Relaxed crystal structures

FeIn31O32 (I4mm), relaxed in r2SCAN:
{"group": "I4mm", "cell": {"a": 11.056, "c": 18.96}, "sites": [["Fe", "2a", 0, 0, 0], ["In", "2a", 0, 0, 0.1516], ["In", "2a", 0, 0, 0.5161], ["In", "2a", 0, 0, 0.6621], ["In", "4b", 0, 0.5, 0.0162], ["In", "4b", 0, 0.5, 0.1624], ["In", "8c", 0.2499, 0.2499, 0.5166], ["In", "8c", 0.2497, 0.2497, 0.6618], ["In", "8d", 0.2467, 0, 0.2645], ["In", "8d", 0.2492, 0, 0.411], ["In", "8d", 0.2501, 0, 0.7665], ["In", "8d", 0.2498, 0, 0.9125], ["O", "8c", 0.1213, 0.1213, 0.9669], ["O", "8c", 0.1245, 0.1245, 0.211], ["O", "8c", 0.125, 0.125, 0.4637], ["O", "8c", 0.1249, 0.1249, 0.7146], ["O", "16e", 0.1254, 0.3744, 0.9637], ["O", "16e", 0.125, 0.3749, 0.7144]]}

FeIn31O32 (I4mm), relaxed in HSEsol:
{"group": "I4mm", "cell": {"a": 10.94, "c": 18.776}, "sites": [["Fe", "2a", 0, 0, 0], ["In", "2a", 0, 0, 0.1518], ["In", "2a", 0, 0, 0.5157], ["In", "2a", 0, 0, 0.6616], ["In", "4b", 0, 0.5, 0.0157], ["In", "4b", 0, 0.5, 0.1619], ["In", "8c", 0.2499, 0.2499, 0.5162], ["In", "8c", 0.2496, 0.2496, 0.6613], ["In", "8d", 0.2468, 0, 0.2642], ["In", "8d", 0.2493, 0, 0.4105], ["In", "8d", 0.2501, 0, 0.7661], ["In", "8d", 0.2498, 0, 0.912], ["O", "8c", 0.1216, 0.1216, 0.9663], ["O", "8c", 0.1244, 0.1244, 0.2105], ["O", "8c", 0.125, 0.125, 0.4633], ["O", "8c", 0.1249, 0.1249, 0.7141], ["O", "16e", 0.1254, 0.3745, 0.9633], ["O", "16e", 0.125, 0.3748, 0.7139]]}

In31TiO32 (I4mm), relaxed in r2SCAN:
{"group": "I4mm", "cell": {"a": 11.077, "c": 19.066}, "sites": [["In", "2a", 0, 0, 0], ["In", "2a", 0, 0, 0.146], ["In", "2a", 0, 0, 0.5101], ["In", "4b", 0, 0.5, 0.1455], ["In", "4b", 0, 0.5, 0.4993], ["In", "8c", 0.2478, 0.2478, 0.145], ["In", "8c", 0.2499, 0.2499, 0.9998], ["In", "8d", 0.2464, 0, 0.398], ["In", "8d", 0.2486, 0, 0.2514], ["In", "8d", 0.2499, 0, 0.8967], ["In", "8d", 0.2544, 0, 0.7508], ["Ti", "2a", 0, 0, 0.6661], ["O", "8c", 0.1179, 0.1179, 0.695], ["O", "8c", 0.1242, 0.1242, 0.4515], ["O", "8c", 0.1247, 0.1247, 0.1986], ["O", "8c", 0.1249, 0.1249, 0.9476], ["O", "16e", 0.1251, 0.3748, 0.9477], ["O", "16e", 0.1258, 0.3735, 0.6982]]}

MnIn31O32 (I4mm), relaxed in r2SCAN:
{"group": "I4mm", "cell": {"a": 11.048, "c": 19.004}, "sites": [["Mn", "2a", 0, 0, 0], ["In", "2a", 0, 0, 0.1593], ["In", "2a", 0, 0, 0.5281], ["In", "2a", 0, 0, 0.6736], ["In", "4b", 0, 0.5, 0.028], ["In", "4b", 0, 0.5, 0.1739], ["In", "8c", 0.2492, 0.2492, 0.1737], ["In", "8c", 0.2499, 0.2499, 0.0287], ["In", "8d", 0.246, 0, 0.2762], ["In", "8d", 0.2486, 0, 0.4225], ["In", "8d", 0.2504, 0, 0.7773], ["In", "8d", 0.2526, 0, 0.9228], ["O", "8c", 0.12, 0.12, 0.9771], ["O", "8c", 0.125, 0.125, 0.2238], ["O", "8c", 0.1251, 0.1251, 0.4758], ["O", "8c", 0.1251, 0.1251, 0.7258], ["O", "16e", 0.1255, 0.3739, 0.9753], ["O", "16e", 0.1248, 0.3751, 0.2257]]}

MnIn31O32 (I4mm), relaxed in HSEsol:
{"group": "I4mm", "cell": {"a": 10.93, "c": 18.824}, "sites": [["Mn", "2a", 0, 0, 0], ["In", "2a", 0, 0, 0.1596], ["In", "2a", 0, 0, 0.5279], ["In", "2a", 0, 0, 0.6733], ["In", "4b", 0, 0.5, 0.0278], ["In", "4b", 0, 0.5, 0.1735], ["In", "8c", 0.2491, 0.2491, 0.1734], ["In", "8c", 0.2496, 0.2496, 0.0284], ["In", "8d", 0.2462, 0, 0.2761], ["In", "8d", 0.2486, 0, 0.4223], ["In", "8d", 0.2504, 0, 0.777], ["In", "8d", 0.2527, 0, 0.9224], ["O", "8c", 0.12, 0.12, 0.9765], ["O", "8c", 0.1251, 0.1251, 0.2238], ["O", "8c", 0.1251, 0.1251, 0.4757], ["O", "8c", 0.1251, 0.1251, 0.7255], ["O", "16e", 0.1254, 0.3739, 0.9751], ["O", "16e", 0.1248, 0.3751, 0.2254]]}

In31CrO32 (I4mm), relaxed in r2SCAN:
{"group": "I4mm", "cell": {"a": 11.061, "c": 18.919}, "sites": [["In", "2a", 0, 0, 0], ["In", "2a", 0, 0, 0.1464], ["In", "2a", 0, 0, 0.5142], ["In", "4b", 0, 0.5, 0.1463], ["In", "4b", 0, 0.5, 0.4998], ["In", "8c", 0.2491, 0.2491, 0.0006], ["In", "8c", 0.2493, 0.2493, 0.1456], ["In", "8d", 0.2454, 0, 0.3988], ["In", "8d", 0.249, 0, 0.2519], ["In", "8d", 0.2502, 0, 0.7492], ["In", "8d", 0.2502, 0, 0.8955], ["Cr", "2a", 0, 0, 0.6662], ["O", "8c", 0.1216, 0.1216, 0.694], ["O", "8c", 0.1241, 0.1241, 0.4533], ["O", "8c", 0.1248, 0.1248, 0.199], ["O", "8c", 0.1247, 0.1247, 0.9473], ["O", "16e", 0.1254, 0.3744, 0.1988], ["O", "16e", 0.1251, 0.3747, 0.9479]]}

In31MoO32 (I4mm), relaxed in r2SCAN:
{"group": "I4mm", "cell": {"a": 11.081, "c": 18.96}, "sites": [["In", "2a", 0, 0, 0], ["In", "2a", 0, 0, 0.1464], ["In", "2a", 0, 0, 0.5113], ["In", "4b", 0, 0.5, 0.1456], ["In", "4b", 0, 0.5, 0.4996], ["In", "8c", 0.2485, 0.2485, 0.1455], ["In", "8c", 0.2499, 0.2499, 0.5002], ["In", "8d", 0.2464, 0, 0.3979], ["In", "8d", 0.2493, 0, 0.2514], ["In", "8d", 0.2503, 0, 0.8962], ["In", "8d", 0.2536, 0, 0.7502], ["Mo", "2a", 0, 0, 0.6598], ["O", "8c", 0.1247, 0.1247, 0.1989], ["O", "8c", 0.1246, 0.1246, 0.4509], ["O", "8c", 0.1247, 0.1247, 0.6964], ["O", "8c", 0.1249, 0.1249, 0.9476], ["O", "16e", 0.1247, 0.3745, 0.1983], ["O", "16e", 0.1251, 0.3749, 0.448]]}

In31RuO32 (I4mm), relaxed in r2SCAN:
{"group": "I4mm", "cell": {"a": 11.089, "c": 18.825}, "sites": [["In", "2a", 0, 0, 0], ["In", "2a", 0, 0, 0.1478], ["In", "2a", 0, 0, 0.5211], ["In", "4b", 0, 0.5, 0.1469], ["In", "4b", 0, 0.5, 0.4997], ["In", "8c", 0.2461, 0.2461, 0.1458], ["In", "8c", 0.2477, 0.2477, 0.0011], ["In", "8d", 0.2429, 0, 0.4014], ["In", "8d", 0.2493, 0, 0.2538], ["In", "8d", 0.2502, 0, 0.8953], ["In", "8d", 0.2505, 0, 0.7483], ["Ru", "2a", 0, 0, 0.6645], ["O", "8c", 0.1234, 0.1234, 0.458], ["O", "8c", 0.1242, 0.1242, 0.2011], ["O", "8c", 0.1243, 0.1243, 0.9468], ["O", "8c", 0.1259, 0.1259, 0.6912], ["O", "16e", 0.1244, 0.3739, 0.1996], ["O", "16e", 0.1252, 0.3744, 0.948]]}

CuIn31O32 (I4mm), relaxed in r2SCAN:
{"group": "I4mm", "cell": {"a": 11.062, "c": 18.987}, "sites": [["Cu", "2a", 0, 0, 0], ["In", "2a", 0, 0, 0.1743], ["In", "2a", 0, 0, 0.5314], ["In", "2a", 0, 0, 0.6772], ["In", "4b", 0, 0.5, 0.0313], ["In", "4b", 0, 0.5, 0.1771], ["In", "8c", 0.2489, 0.2489, 0.0315], ["In", "8c", 0.2495, 0.2495, 0.6768], ["In", "8d", 0.2493, 0, 0.2807], ["In", "8d", 0.2493, 0, 0.427], ["In", "8d", 0.2501, 0, 0.7816], ["In", "8d", 0.2501, 0, 0.9273], ["O", "8c", 0.1229, 0.1229, 0.9798], ["O", "8c", 0.1249, 0.1249, 0.2277], ["O", "8c", 0.1252, 0.1252, 0.4793], ["O", "8c", 0.1249, 0.1249, 0.7294], ["O", "16e", 0.125, 0.3749, 0.7292], ["O", "16e", 0.1252, 0.3747, 0.9791]]}
